Relaxed surfaces of CsAuHg2Si2Te6 (P2/c)

Miller indices refer to the conventional cell with roughly a = 8.8 Å, b = 11.1 Å, c = 9.3 Å, beta = 107.9°. A slab's termination, or an adsorbate's site, needn't be the most stable one. Unless it was free, the lattice is the bulk crystal's, which may come from another functional.

A (132) slab (10 Au, 10 Cs, 20 Hg, 20 Si and 60 Te atoms), relaxed in r2SCAN+rVV10 with the first 76 atoms held:
120
Lattice="15.364 0 0 -2.7404 22.0353 0 0 0 33.3322" pbc="T T F"
Si 11.883 5.276 12.642
Te 11.187 11.417 12.565
Si 3.419 7.086 13.081
Te 4.115 0.945 13.158
Te 7.292 14.097 13.263
Cs 1.498 19.106 13.4
Te 13.688 6.764 13.526
Te 7.69 9.414 13.457
Au -0.051 11.773 13.492
Te 14.003 2.136 13.801
Si 2.447 9.106 13.841
Te 1.757 15.247 13.769
Hg 4.331 3.505 13.907
Hg 9.1 7.191 14.007
Hg 2.841 12.849 14.253
Si 9.494 10.934 14.419
Hg 7.611 16.535 14.352
Te 10.185 4.792 14.491
Te -2.062 17.904 14.459
Te 13.617 13.276 14.734
Au 11.993 8.267 14.767
Te 4.251 10.626 14.802
Cs 10.443 0.934 14.86
Te 4.649 5.943 14.996
Te 7.827 19.095 15.102
Si 8.522 12.954 15.178
Si 0.059 14.763 15.618
Te 0.754 8.623 15.694
Te 3.932 21.774 15.799
Cs 0.878 4.748 15.936
Te 4.33 17.092 15.993
Au 11.952 19.45 16.028
Te 10.328 14.442 16.062
Te 1.137 0.89 16.305
Te 10.643 9.814 16.337
Hg 0.97 11.183 16.443
Si -0.913 16.784 16.377
Hg 5.74 14.868 16.543
Hg -0.52 20.527 16.789
Hg 6.991 2.177 16.889
Te 12.682 3.546 16.995
Te 6.824 12.47 17.027
Si 6.133 18.611 16.955
Au 8.632 15.945 17.304
Te 0.89 18.304 17.339
Te 10.256 20.954 17.27
Cs 7.082 8.612 17.396
Te 1.289 13.621 17.533
Te 7.207 4.737 17.638
Si 5.162 20.632 17.714
Si 14.803 0.406 18.154
Te 12.758 16.3 18.231
Te 3.312 7.417 18.336
Te 3.71 2.734 18.53
Cs 12.882 12.426 18.473
Te 9.708 0.084 18.598
Au 11.332 5.093 18.565
Te 13.14 8.567 18.841
Si 13.831 2.426 18.914
Te 7.282 17.491 18.873
Hg 12.974 18.86 18.98
Hg 5.12 0.511 19.08
Hg 14.224 6.169 19.325
Hg 3.63 9.855 19.425
Si 5.513 4.254 19.491
Te 9.322 11.224 19.532
Te 3.464 20.148 19.564
Au 8.012 1.587 19.84
Te 9.636 6.596 19.807
Te 0.27 3.946 19.875
Cs 3.722 16.29 19.933
Te -2.072 21.299 20.069
Te 3.846 12.415 20.174
Si 4.542 6.274 20.251
Si 11.442 8.084 20.691
Te 12.138 1.943 20.767
Te 10.925 20.879 8.867
Hg 14.387 1.353 9.307
Te 1.883 21.948 9.387
Te 14.371 3.889 10.018
Cs -0.709 7.77 9.978
Te 10.771 6.445 10.675
Si 4.604 1.933 10.809
Te -0.784 21.157 10.826
Te 6.974 2.88 10.959
Te 10.788 1.873 11.088
Au 3.177 3.746 11.097
Hg 5.918 5.306 11.122
Si 12.151 20.449 11.074
Te 5.032 7.821 11.284
Hg 9.176 21.517 11.53
Si 12.776 3.23 11.89
Hg 11.048 8.82 11.91
Te 1.418 10.329 11.907
Te 1.614 5.633 12.134
Au 0.003 0.478 12.263
Cs 11.158 15.316 12.425
Te 10.343 19.257 12.478
Te 10.241 16.138 20.854
Cs 9.426 20.079 20.908
Au 7.958 12.882 21.069
Te 6.347 7.726 21.198
Te 6.543 3.031 21.426
Hg 12.277 4.54 21.422
Si 10.548 10.129 21.442
Hg 11.408 13.878 21.802
Te 2.929 5.539 22.048
Hg 2.042 8.054 22.211
Au 4.784 9.614 22.236
Te 12.537 11.487 22.244
Si 8.433 14.946 22.258
Te 0.987 10.48 22.373
Si 3.357 11.427 22.523
Te 6.004 14.238 22.506
Te 12.554 6.915 22.658
Te 8.954 9.471 23.315
Cs 8.67 5.59 23.354
Te 3.338 13.447 23.945
Hg 8.938 12.007 24.025
Te 9.659 14.516 24.465

A (11-3) slab (8 Au, 8 Cs, 16 Hg, 16 Si and 48 Te atoms), relaxed in r2SCAN+rVV10 with the first 48 atoms held:
96
Lattice="14.1401 0 0 0.3558 20.3926 0 0 0 31.4935" pbc="T T F"
Hg 4.443 11.939 12.969
Hg 9.798 19.5 13.026
Si 5.581 5.11 13.134
Si 5.68 15.363 13.107
Te 0.544 1.975 13.531
Te 0.653 12.144 13.501
Au 2.283 14.132 13.76
Te 3.364 6.113 13.886
Te 3.537 16.388 13.89
Te 13.928 7.567 14.146
Cs 10.522 2.979 14.22
Te 14.18 17.711 14.171
Cs 10.92 13.019 14.295
Te 7.619 18.679 14.344
Te 7.515 8.43 14.37
Te 3.939 9.885 14.63
Te 4.121 20.002 14.625
Au 5.019 1.865 14.755
Te 6.649 3.853 15.014
Te 6.759 14.022 14.985
Si 1.623 0.635 15.409
Si 1.721 10.887 15.382
Hg 2.859 4.058 15.547
Hg 12 16.89 15.49
Hg 13.161 5.742 15.947
Hg 4.376 13.303 16.004
Si 0.257 9.166 16.085
Si 0.514 19.306 16.112
Te 9.371 5.947 16.479
Te 9.618 16.171 16.509
Au 11.001 7.936 16.738
Te 12.255 10.191 16.868
Te 12.437 20.308 16.864
Te 8.505 1.37 17.124
Te 8.757 11.514 17.149
Cs 5.456 17.174 17.198
Te 2.093 2.233 17.348
Cs 5.498 6.822 17.273
Te 2.196 12.482 17.322
Te 12.656 3.688 17.607
Te 12.839 13.805 17.603
Au 14.093 16.06 17.733
Te 1.336 7.825 17.963
Te 1.583 18.049 17.992
Si 10.439 4.69 18.359
Si 10.696 14.83 18.387
Hg 6.578 10.693 18.468
Hg 11.933 18.254 18.525
Te 10.086 9.695 7.874
Te 11.121 19.502 8.159
Hg 8.008 8.748 9.327
Hg 9.982 17.875 10.053
Si 10.07 0.415 10.181
Si 10.318 10.4 10.265
Te 8.549 2.321 10.392
Te 6.099 18.364 10.533
Te 5.753 8.013 10.561
Au 8.156 20.054 10.597
Te 8.627 12.18 10.852
Te 5.045 3.673 11.123
Te 5.259 13.777 11.178
Cs 1.945 8.973 11.318
Cs 2.287 19.119 11.325
Au 10.176 8.314 11.466
Te 9.163 5.886 11.571
Te 12.27 10.091 11.73
Te 9.273 15.866 11.689
Te 11.764 0.006 12.046
Si 7.019 6.839 12.423
Si 7.149 17.072 12.394
Hg 3.025 2.683 12.606
Hg 7.847 10.441 12.688
Hg 8.529 19.752 18.806
Hg 12.995 7.117 18.887
Si 9.001 2.961 19.07
Si 9.227 13.121 19.099
Te 4.256 9.794 19.448
Te 7.103 14.327 19.805
Te 4.106 20.102 19.763
Te 6.857 3.915 19.923
Au 5.845 1.486 20.028
Cs 14.075 0.827 20.175
Cs 14.089 11.073 20.169
Te 11.117 16.416 20.316
Te 10.976 6.127 20.37
Te 7.749 18.013 20.641
Te 10.268 1.787 20.932
Au 8.22 10.139 20.897
Te 10.277 11.829 20.96
Te 7.471 7.479 21.101
Si 6.058 19.793 21.228
Si 5.951 9.386 21.313
Hg 6.394 12.317 21.441
Hg 8.012 1.052 22.167
Te 5.255 10.69 23.335
Te 5.935 0.105 23.619

A (11-3) slab (8 Au, 8 Cs, 16 Hg, 16 Si and 48 Te atoms), relaxed in r2SCAN+rVV10 with the first 48 atoms held:
96
Lattice="14.1401 0 0 0.3558 20.3926 0 0 0 31.4935" pbc="T T F"
Hg 4.443 11.939 12.969
Hg 9.798 19.5 13.026
Si 5.581 5.11 13.134
Si 5.68 15.363 13.107
Te 0.544 1.975 13.531
Te 0.653 12.144 13.501
Au 2.283 14.132 13.76
Te 3.364 6.113 13.886
Te 3.537 16.388 13.89
Te 13.928 7.567 14.146
Cs 10.522 2.979 14.22
Te 14.18 17.711 14.171
Cs 10.92 13.019 14.295
Te 7.619 18.679 14.344
Te 7.515 8.43 14.37
Te 3.939 9.885 14.63
Te 4.121 20.002 14.625
Au 5.019 1.865 14.755
Te 6.649 3.853 15.014
Te 6.759 14.022 14.985
Si 1.623 0.635 15.409
Si 1.721 10.887 15.382
Hg 2.859 4.058 15.547
Hg 12 16.89 15.49
Hg 13.161 5.742 15.947
Hg 4.376 13.303 16.004
Si 0.257 9.166 16.085
Si 0.514 19.306 16.112
Te 9.371 5.947 16.479
Te 9.618 16.171 16.509
Au 11.001 7.936 16.738
Te 12.255 10.191 16.868
Te 12.437 20.308 16.864
Te 8.505 1.37 17.124
Te 8.757 11.514 17.149
Cs 5.456 17.174 17.198
Te 2.093 2.233 17.348
Cs 5.498 6.822 17.273
Te 2.196 12.482 17.322
Te 12.656 3.688 17.607
Te 12.839 13.805 17.603
Au 14.093 16.06 17.733
Te 1.336 7.825 17.963
Te 1.583 18.049 17.992
Si 10.439 4.69 18.359
Si 10.696 14.83 18.387
Hg 6.578 10.693 18.468
Hg 11.933 18.254 18.525
Te 10.068 9.737 7.83
Te 11.03 19.515 8.12
Hg 8.035 8.758 9.343
Hg 9.953 17.858 10
Si 10.047 0.432 10.164
Si 10.331 10.394 10.231
Te 8.54 2.34 10.401
Te 5.774 7.967 10.541
Te 6.109 18.358 10.522
Au 8.134 20.08 10.596
Te 8.664 12.187 10.859
Te 5.035 3.677 11.12
Te 5.263 13.777 11.178
Cs 1.961 8.962 11.307
Cs 2.292 19.12 11.329
Au 10.155 8.314 11.423
Te 9.201 5.863 11.647
Te 12.295 10.072 11.678
Te 9.286 15.894 11.695
Te 12.108 20.375 12.004
Si 7.034 6.826 12.426
Si 7.148 17.075 12.397
Hg 3.021 2.68 12.601
Hg 7.897 10.414 12.666
Hg 8.479 19.779 18.827
Hg 12.999 7.12 18.892
Si 8.986 2.974 19.068
Si 9.228 13.117 19.096
Te 4.268 9.817 19.489
Te 6.819 3.937 19.847
Te 7.09 14.299 19.799
Te 4.081 20.121 19.815
Au 5.865 1.487 20.07
Cs 14.059 0.838 20.186
Cs 14.084 11.073 20.165
Te 11.113 16.415 20.315
Te 10.985 6.124 20.373
Te 7.712 18.006 20.635
Au 8.242 10.113 20.897
Te 10.246 1.834 20.953
Te 10.267 11.835 20.971
Te 7.481 7.461 21.093
Si 5.974 9.368 21.33
Si 6.045 19.799 21.263
Hg 6.423 12.334 21.493
Hg 7.986 1.042 22.15
Te 5.346 10.678 23.373
Te 5.952 0.063 23.664

A (11-3) slab (12 Au, 12 Cs, 24 Hg, 24 Si and 72 Te atoms), relaxed in r2SCAN+rVV10 with the first 48 atoms held:
144
Lattice="14.1401 0 0 0.3558 20.3926 0 0 0 37.4495" pbc="T T F"
Hg 13.161 5.742 15.947
Hg 4.376 13.303 16.004
Si 0.257 9.166 16.085
Si 0.514 19.306 16.112
Te 9.371 5.947 16.479
Te 9.618 16.171 16.509
Au 11.001 7.936 16.738
Te 12.255 10.191 16.868
Te 12.437 20.308 16.864
Te 8.505 1.37 17.124
Te 8.757 11.514 17.149
Cs 5.456 17.174 17.198
Te 2.093 2.233 17.348
Cs 5.498 6.822 17.273
Te 2.196 12.482 17.322
Te 12.656 3.688 17.607
Te 12.839 13.805 17.603
Au 14.093 16.06 17.733
Te 1.336 7.825 17.963
Te 1.583 18.049 17.992
Si 10.439 4.69 18.359
Si 10.696 14.83 18.387
Hg 6.578 10.693 18.468
Hg 11.933 18.254 18.525
Hg 8.094 19.938 18.925
Hg 13.094 7.106 18.982
Si 8.975 2.969 19.063
Si 9.232 13.109 19.09
Te 4.195 9.974 19.487
Te 4.304 20.143 19.457
Au 5.579 1.739 19.716
Te 6.833 3.994 19.846
Te 7.015 14.111 19.842
Te 3.335 5.317 20.127
Te 3.439 15.566 20.102
Cs 14.174 10.977 20.176
Cs 0.075 0.625 20.251
Te 10.914 6.285 20.3
Te 11.166 16.429 20.326
Te 7.416 7.608 20.581
Te 7.59 17.883 20.585
Au 8.671 9.863 20.711
Te 10.054 1.628 20.941
Te 10.3 11.852 20.97
Si 5.373 18.886 21.337
Hg 1.156 4.496 21.446
Si 5.274 8.633 21.365
Hg 6.511 12.057 21.503
Te 10.065 9.584 7.789
Te 10.672 19.673 8.273
Hg 7.966 8.595 9.062
Hg 9.952 17.742 10.006
Si 10.687 10.3 10.183
Te 12.891 11.315 10.301
Si 9.891 0.5 10.42
Te 5.783 7.886 10.468
Te 6.231 18.263 10.528
Te 8.865 12.039 10.797
Au 7.926 20.244 10.802
Te 8.457 2.419 10.852
Te 4.985 3.665 11.062
Cs 1.773 9.015 11.133
Au 10.096 8.302 11.227
Te 5.386 13.792 11.204
Cs 2.393 18.959 11.338
Te 9.223 5.762 11.657
Te 9.362 15.96 11.895
Te 11.974 20.104 12.106
Si 7.046 6.749 12.344
Hg 8.026 10.219 12.501
Si 7.162 17.064 12.519
Hg 3.052 2.611 12.575
Hg 4.552 11.936 12.96
Si 5.584 5.07 13.085
Si 5.685 15.334 13.172
Te 0.592 1.872 13.442
Te 0.722 11.982 13.402
Hg 9.92 19.282 13.575
Au 2.284 14.027 13.726
Cs 11.148 12.596 13.879
Te 3.424 6.129 13.952
Te 3.503 16.302 13.958
Cs 10.55 3.058 14.139
Te 13.878 7.604 14.144
Te 14.173 17.746 14.166
Te 7.432 8.336 14.297
Te 7.488 18.73 14.444
Te 3.992 9.882 14.634
Te 4.086 19.963 14.644
Au 5.038 1.801 14.733
Te 6.67 3.789 14.945
Te 6.786 14.036 15.066
Si 1.601 0.642 15.419
Si 1.763 10.868 15.382
Hg 12.033 16.838 15.525
Hg 2.911 4.055 15.564
Hg 7.638 0.96 21.924
Hg 2.621 13.744 21.886
Si 3.93 17.157 22.031
Si 3.768 6.931 22.067
Te 12.885 3.763 22.383
Te 13.002 14.01 22.505
Au 0.493 15.998 22.717
Te 1.54 7.916 22.816
Te 1.801 18.228 22.806
Te 12.539 19.462 23.006
Te 12.239 9.463 23.153
Te 5.498 0.053 23.283
Te 5.794 10.195 23.306
Cs 9.122 14.741 23.31
Te 2.028 1.497 23.492
Te 2.108 11.67 23.497
Cs 8.524 5.203 23.57
Au 3.247 3.772 23.724
Hg 10.107 18.91 23.874
Te 4.809 5.817 24.048
Te 4.939 15.927 24.007
Si 13.986 2.465 24.277
Si 14.087 12.729 24.364
Hg 0.979 5.863 24.489
Si 12.509 0.735 24.931
Hg 11.646 7.58 24.948
Hg 2.48 15.188 24.874
Si 12.625 11.05 25.106
Te 8.054 18.088 25.344
Te 10.309 1.839 25.555
Te 10.448 12.037 25.792
Cs 3.494 19.232 26.111
Te 0.146 4.007 26.245
Au 9.575 9.497 26.223
Cs 3.759 8.784 26.317
Te 0.546 14.134 26.388
Te 11.214 15.38 26.597
Au 12.101 17.948 26.647
Te 10.806 5.76 26.653
Te 13.796 19.929 26.922
Te 13.889 9.913 26.982
Si 9.78 17.299 27.03
Te 6.78 6.484 27.148
Si 8.984 7.499 27.266
Hg 9.719 0.057 27.443
Hg 11.706 9.204 28.387
Te 9.355 18.519 29.177
Te 9.606 8.215 29.66

A (101) slab (4 Au, 4 Cs, 8 Hg, 8 Si and 24 Te atoms), relaxed in r2SCAN+rVV10 with the first 20 atoms held:
48
Lattice="11.1027 0 0 0 14.5931 0 0 0 26.9118" pbc="T T F"
Te 2.823 12.65 11.617
Te 10.375 14.187 11.7
Te 6.232 14.205 11.762
Cs 2.916 1.906 12.131
Au 4.631 9.202 12.131
Te 6.232 4.2 12.5
Te 10.375 4.218 12.562
Te 2.823 5.755 12.645
Si 8.277 2.813 12.891
Hg 1.923 8.152 13.422
Hg 9.179 6.441 13.49
Si 2.826 11.78 14.021
Te 8.28 8.838 14.267
Te 0.727 10.375 14.35
Te 4.871 10.394 14.412
Au 6.471 5.391 14.781
Cs 8.187 12.687 14.781
Te 0.727 0.406 15.212
Te 4.871 0.388 15.15
Te 8.28 1.943 15.295
Te 8.085 11.318 8.025
Te 0.187 4.546 8.115
Hg 7.959 14.098 8.074
Te 4.368 3.609 8.811
Si 2.378 4.898 8.909
Te 8.362 1.974 8.968
Cs 7.766 5.942 9.478
Te 4.539 8.261 9.727
Hg 9.74 12.248 9.999
Te 0.417 8.1 10.054
Au 6.738 12.351 10.05
Si 2.602 6.764 10.285
Hg 1.634 10.36 10.843
Si 8.284 0.997 11.325
Si 2.819 13.596 15.586
Hg 9.469 4.233 16.068
Si 8.501 7.829 16.627
Au 4.365 2.242 16.862
Hg 1.363 2.346 16.913
Te 10.686 6.493 16.858
Te 6.564 6.333 17.184
Cs 3.337 8.651 17.434
Te 2.74 12.619 17.944
Si 8.724 9.695 18.002
Te 6.735 10.984 18.101
Hg 3.144 0.495 18.838
Te 10.916 10.047 18.797
Te 3.017 3.275 18.887

A (120) slab (6 Au, 6 Cs, 12 Hg, 12 Si and 36 Te atoms), relaxed in r2SCAN+rVV10 with the first 36 atoms held:
72
Lattice="9.2843 0 0 5.3949 20.0214 0 0 0 31.9367" pbc="T T F"
Te 10.686 15.978 12.81
Te 3.366 5.943 12.882
Au 6.367 12.967 12.893
Si 12.669 19.404 12.983
Si 5.33 9.45 13.067
Cs 7.716 18.405 13.542
Cs 9.661 8.549 13.775
Si 12.047 17.504 14.25
Si 4.707 7.549 14.334
Te 8.615 0.989 14.435
Au 11.009 13.987 14.424
Te 6.691 10.975 14.508
Hg 2.071 4.916 15.004
Te 4.849 16.276 15.072
Te 6.794 6.318 15.15
Hg 5.269 4.149 15.515
Te 3.973 1.796 15.645
Te 11.333 11.73 15.641
Te 3.346 8.291 16.296
Te 10.706 18.225 16.291
Hg 9.41 15.872 16.422
Te 7.885 13.703 16.786
Te 9.83 3.745 16.865
Hg 12.608 15.105 16.933
Te 7.988 9.046 17.429
Au 3.67 6.034 17.513
Te 6.064 19.032 17.502
Si 9.972 12.472 17.603
Si 2.632 2.517 17.687
Cs 5.019 11.472 18.162
Cs 6.963 1.617 18.395
Si 9.35 10.572 18.869
Si 2.01 0.617 18.953
Au 8.312 7.055 19.044
Te 3.994 4.043 19.127
Te 11.313 14.079 19.055
Te 8.013 2.982 7.928
Te 6.261 12.981 8.481
Cs 12.498 15.352 9.407
Si 7.864 14.672 9.656
Au 8.328 1.087 9.792
Si 9.165 3.383 10.005
Te 2.292 3.003 10.512
Hg 4.871 11.926 10.519
Te 9.669 13.081 10.765
Te 14.079 18.819 10.974
Te 6.749 8.632 11.12
Hg 8.09 10.976 11.077
Te 6.344 15.269 11.693
Te 8.132 4.757 11.849
Hg 6.33 2.805 12.042
Te 5.112 0.453 12.119
Te 3.233 10.541 12.179
Hg 0.998 2.164 12.722
Hg 13.681 17.857 19.215
Te 11.446 9.48 19.758
Te 9.567 19.568 19.818
Hg 8.349 17.216 19.894
Te 6.547 15.264 20.088
Te 8.336 4.753 20.243
Te 7.931 11.389 20.817
Hg 6.589 9.045 20.86
Te 0.6 1.202 20.963
Te 5.01 6.94 21.172
Hg 9.808 8.096 21.418
Te 12.387 17.019 21.425
Si 5.514 16.638 21.932
Au 6.351 18.935 22.145
Si 6.816 5.35 22.28
Cs 2.181 4.67 22.53
Te 8.418 7.04 23.456
Te 6.666 17.04 24.009

A (120) slab (10 Au, 10 Cs, 20 Hg, 20 Si and 60 Te atoms), relaxed in r2SCAN+rVV10 with the first 36 atoms held:
120
Lattice="9.2843 0 0 5.3949 20.0214 0 0 0 41.1759" pbc="T T F"
Te 7.988 9.046 17.429
Au 3.67 6.034 17.513
Te 6.064 19.032 17.502
Si 9.972 12.472 17.603
Si 2.632 2.517 17.687
Cs 5.019 11.472 18.162
Cs 6.963 1.617 18.395
Si 9.35 10.572 18.869
Si 2.01 0.617 18.953
Au 8.312 7.055 19.044
Te 3.994 4.043 19.127
Te 11.313 14.079 19.055
Hg 14.053 18.005 19.623
Te 11.436 9.344 19.691
Te 9.491 19.407 19.77
Hg 7.966 17.239 20.134
Te 8.636 4.798 20.26
Te 6.671 14.885 20.265
Te 0.649 1.359 20.916
Te 8.008 11.293 20.911
Hg 6.713 8.94 21.042
Te 5.188 6.771 21.406
Te 12.528 16.834 21.484
Hg 9.911 8.173 21.553
Te 5.291 2.114 22.049
Te 3.366 12.1 22.121
Au 6.367 19.124 22.132
Si 7.274 5.54 22.223
Si 5.33 15.607 22.307
Cs 2.321 4.54 22.781
Cs 9.661 14.706 23.014
Si 6.652 3.64 23.489
Si 4.707 13.706 23.573
Au 5.615 0.123 23.663
Te 8.615 7.146 23.674
Te 6.691 17.132 23.747
Te 8.573 2.902 7.977
Te 6.854 12.831 8.801
Cs 12.894 15.27 9.687
Au 8.617 0.997 9.851
Si 8.415 14.57 9.944
Si 9.41 3.267 10.212
Hg 5.26 11.857 10.749
Te 2.441 2.863 11.034
Te 7.139 8.459 11.224
Te 10.104 12.9 11.248
Te 14.357 18.835 11.199
Hg 8.422 10.83 11.264
Te 6.806 15.337 11.835
Te 8.147 4.604 11.91
Hg 6.398 2.566 11.982
Te 3.487 10.237 12.019
Te 5.165 0.202 12.073
Te 10.591 16.334 12.642
Te 3.502 5.941 12.964
Si 5.582 9.289 13.05
Au 6.592 13.076 13.077
Si 12.753 19.361 13.06
Hg 1.011 2.139 13.21
Au 10.495 13.952 13.843
Cs 9.835 8.62 14.045
Cs 7.699 18.408 14.05
Si 12.173 17.417 14.259
Si 4.929 7.483 14.403
Te 6.696 10.957 14.554
Te 8.335 1.049 14.673
Te 4.856 15.943 14.909
Hg 2.142 5.018 15.089
Te 6.94 6.126 15.227
Hg 5.327 4.018 15.469
Te 11.204 11.953 15.456
Te 3.916 1.729 15.628
Hg 9.693 15.545 15.985
Te 3.567 8.332 16.327
Te 10.891 18.031 16.349
Te 9.842 3.769 16.863
Te 7.857 13.746 16.971
Hg 12.708 15.082 16.998
Hg 11.256 11.097 24.178
Te 6.823 12.432 24.205
Te 8.727 2.388 24.313
Te 3.788 8.147 24.827
Te 11.112 17.846 24.849
Hg 4.986 10.633 25.191
Te 5.368 4.428 25.548
Hg 3.958 2.139 25.707
Te 12.759 14.225 25.72
Te 2.345 0.031 25.949
Hg 7.143 1.139 26.087
Te 9.823 10.235 26.267
Te 10.233 5.108 26.503
Te 7.984 15.221 26.622
Si 9.75 18.695 26.773
Si 2.507 8.761 26.917
Cs 6.98 7.77 27.126
Cs 4.844 17.558 27.131
Au 4.184 12.226 27.333
Hg 8.274 4.018 27.966
Si 1.926 6.817 28.116
Au 8.087 13.102 28.099
Si 9.097 16.889 28.126
Te 5.782 0.216 28.212
Te 4.089 9.844 28.534
Te 4.119 5.954 29.103
Hg 2.886 3.591 29.194
Te 11.192 15.941 29.157
Te 1.137 1.553 29.265
Te 7.873 10.841 29.341
Te 4.576 13.279 29.928
Hg 6.257 15.348 29.912
Te 9.607 7.343 29.977
Te 7.54 17.72 29.952
Te 6.843 3.294 30.142
Hg 9.419 14.322 30.427
Si 9.158 2.89 30.964
Si 6.264 11.608 31.231
Au 9.951 5.16 31.325
Cs 11.07 10.909 31.489
Te 7.825 13.347 32.375
Te 9.995 3.255 33.199

A (201) slab (12 Au, 12 Cs, 24 Hg, 24 Si and 72 Te atoms), relaxed in r2SCAN+rVV10 with the first 34 atoms held:
144
Lattice="11.1027 0 0 0 22.8395 0 0 0 36.9165" pbc="T T F"
Te 2.823 12.731 16.218
Hg 9.179 6.257 16.6
Te 6.232 14.21 16.72
Te 10.375 14.207 16.656
Si 8.277 15.65 16.662
Te 4.871 22.824 16.81
Hg 1.923 7.938 16.931
Si 2.826 21.384 16.868
Te 0.727 22.827 16.874
Te 8.28 1.464 17.312
Au 6.471 4.936 17.612
Cs 2.916 16.356 17.612
Te 8.28 8.409 17.912
Hg 1.923 1.935 18.293
Te 0.727 9.885 18.349
Te 4.871 9.888 18.413
Si 2.826 11.328 18.355
Te 6.232 18.501 18.503
Hg 9.179 3.615 18.624
Si 8.277 17.062 18.561
Te 10.375 18.505 18.567
Te 2.823 19.981 19.005
Au 4.631 0.614 19.305
Cs 8.187 12.034 19.305
Te 2.823 4.087 19.605
Te 10.375 5.562 20.042
Si 8.277 7.005 20.048
Hg 9.179 20.452 19.986
Te 6.232 5.566 20.106
Te 4.871 14.179 20.196
Si 2.826 12.74 20.255
Te 0.727 14.182 20.261
Hg 1.923 22.133 20.317
Te 8.28 15.658 20.698
Te 2.188 13.475 8.728
Hg 8.162 5.502 8.813
Cs 5.908 12.641 8.815
Te 0.908 0.552 9.18
Te 5.201 20.156 9.276
Te 4.46 6.756 9.769
Te 1.099 17.249 9.798
Te 7.943 8.866 9.953
Te 3.895 9.484 10.03
Hg 7.891 0.488 10.109
Si 7.293 20.962 10.212
Hg 11.081 2.925 10.308
Au 2.715 1.861 10.505
Si 2.35 15.157 10.475
Te 0.518 5.606 10.596
Cs 0.109 10.946 10.644
Te 4.786 15.987 10.627
Te 9.132 19.487 10.903
Hg 10.719 21.772 11.019
Te 8.298 2.993 11.181
Te 4.369 3.629 11.403
Si 2.879 5.657 11.39
Si 6.066 9.466 11.366
Hg 2.326 18.933 11.464
Au 5.414 21.413 11.65
Te 8.228 13.105 11.961
Te 4.205 12.326 12.522
Te 1.217 14.279 12.595
Si 6.555 11.335 12.66
Te 2.816 21.332 12.696
Cs 8.674 6.592 12.798
Au 4.592 17.414 12.763
Hg 6.618 15.309 13.071
Si 8.392 1.49 13.282
Si 2.921 6.941 13.402
Te 10.496 0.224 13.516
Te 6.179 0.308 13.485
Te 5.276 7.987 13.532
Te 1.055 8.623 13.55
Hg 0.623 16.598 13.737
Cs 2.762 2.177 14.42
Hg 2.764 10.586 14.459
Te 8.38 16.994 14.499
Au 4.952 13.727 14.569
Te 7.68 10.321 14.702
Hg 9.119 12.665 14.833
Si 2.784 20.022 14.931
Te 4.794 18.586 15.049
Te 0.505 18.957 14.977
Te 6.303 4.336 15.081
Si 8.315 2.869 15.191
Te 10.452 4.265 15.262
Te 2.978 5.802 15.677
Cs 8.135 20.656 15.713
Au 4.987 9.271 15.852
Au 6.116 19.119 21.065
Cs 2.968 7.734 21.203
Te 8.125 22.587 21.239
Te 0.65 1.285 21.655
Si 2.788 2.681 21.726
Te 4.799 1.214 21.835
Te 10.598 9.433 21.939
Te 6.309 9.804 21.868
Si 8.319 8.368 21.986
Hg 1.983 15.725 22.084
Te 3.422 18.068 22.215
Au 6.151 14.663 22.347
Te 2.723 11.396 22.418
Cs 8.341 3.373 22.497
Hg 8.339 17.804 22.458
Hg 10.48 11.792 23.179
Te 4.923 5.242 23.432
Te 0.607 5.326 23.401
Te 10.048 19.766 23.367
Te 5.827 20.403 23.385
Si 8.182 21.449 23.514
Si 2.711 4.06 23.634
Hg 4.485 13.081 23.846
Cs 2.428 21.798 24.118
Te 8.286 7.058 24.221
Au 6.511 10.976 24.154
Te 9.886 14.11 24.322
Si 4.548 17.055 24.257
Te 6.898 16.064 24.394
Te 2.875 15.285 24.955
Au 5.689 6.977 25.266
Te 6.734 1.921 25.514
Hg 8.777 9.457 25.452
Si 8.223 22.732 25.526
Si 5.037 18.923 25.551
Te 2.805 2.557 25.735
Hg 0.384 6.618 25.897
Te 1.971 8.903 26.014
Te 6.317 12.403 26.289
Cs 10.993 17.444 26.273
Te 10.585 22.783 26.32
Au 8.387 3.689 26.412
Si 8.753 13.233 26.441
Hg 0.021 2.625 26.608
Si 3.809 7.428 26.704
Hg 3.212 5.062 26.807
Te 7.208 18.906 26.886
Te 3.16 19.523 26.964
Te 10.003 11.14 27.118
Te 6.643 21.634 27.147
Te 5.901 8.234 27.64
Te 10.195 4.998 27.736
Hg 2.941 0.048 28.104
Cs 5.195 15.749 28.102
Te 8.915 14.914 28.189
